Relaxed structures from a DFT study of a free-standing (010) film of 8 cation layers cut from monoclinic (P21/c) Hf0.5Zr0.5O2; Hf and Zr in alternate planes, bare

They can include metastable forms, forms that only their symmetry keeps from distorting, and reference structures, such as a clean host or a free molecule. Many lattices were held, and may come from another functional. Learned potentials proposed many of the starting structures, and made any amorphous part.

A film (8 Hf, 32 O and 8 Zr atoms), relaxed in r2SCAN+rVV10:
48
Lattice="5.1073 0 0 0.8419 5.2008 0 0 0 34" pbc="T T F"
O 5.51 2.58 7.006
O 3.409 5.197 7
Zr 1.498 1.296 8.027
Hf 4.46 3.885 8.082
O 0.853 5.19 8.832
O 2.964 2.599 8.878
O 5.512 2.7 9.641
O 3.452 5.146 9.603
Zr 4.032 1.243 10.448
Hf 1.88 3.94 10.45
O 0.629 0.582 11.344
O 3.19 2.761 11.601
O 3.177 0.238 12.097
O 0.855 3.375 12.156
Zr 1.692 1.565 12.889
Hf 4.316 3.793 13.306
O 5.033 1.819 13.912
O 2.266 0.151 14.429
O 2.74 2.779 14.381
O 5.463 4.409 14.836
Zr 3.885 1.147 15.465
Hf 2.091 4.166 15.915
O 0.499 0.864 16.536
O 3.22 2.563 16.925
O 3.642 5.143 17.08
O 0.899 3.479 17.434
Zr 1.663 1.566 18.08
Hf 4.301 3.749 18.53
O 5.008 1.819 19.124
O 2.315 0.158 19.624
O 2.682 2.778 19.579
O 5.464 4.401 20.067
Zr 3.889 1.202 20.693
Hf 2.11 4.163 21.102
O 0.472 0.794 21.79
O 3.545 2.818 21.946
O 2.769 0.127 22.396
O 1.003 3.231 22.624
Zr 1.459 1.377 23.51
Hf 4.434 3.866 23.574
O 5.092 0.116 24.339
O 2.995 2.609 24.414
O 3.392 5.197 25.118
O 5.511 2.661 25.156
Hf 1.908 3.929 25.908
Zr 4.024 1.32 25.972
O 0.01 0.013 26.983
O 2.943 2.644 27
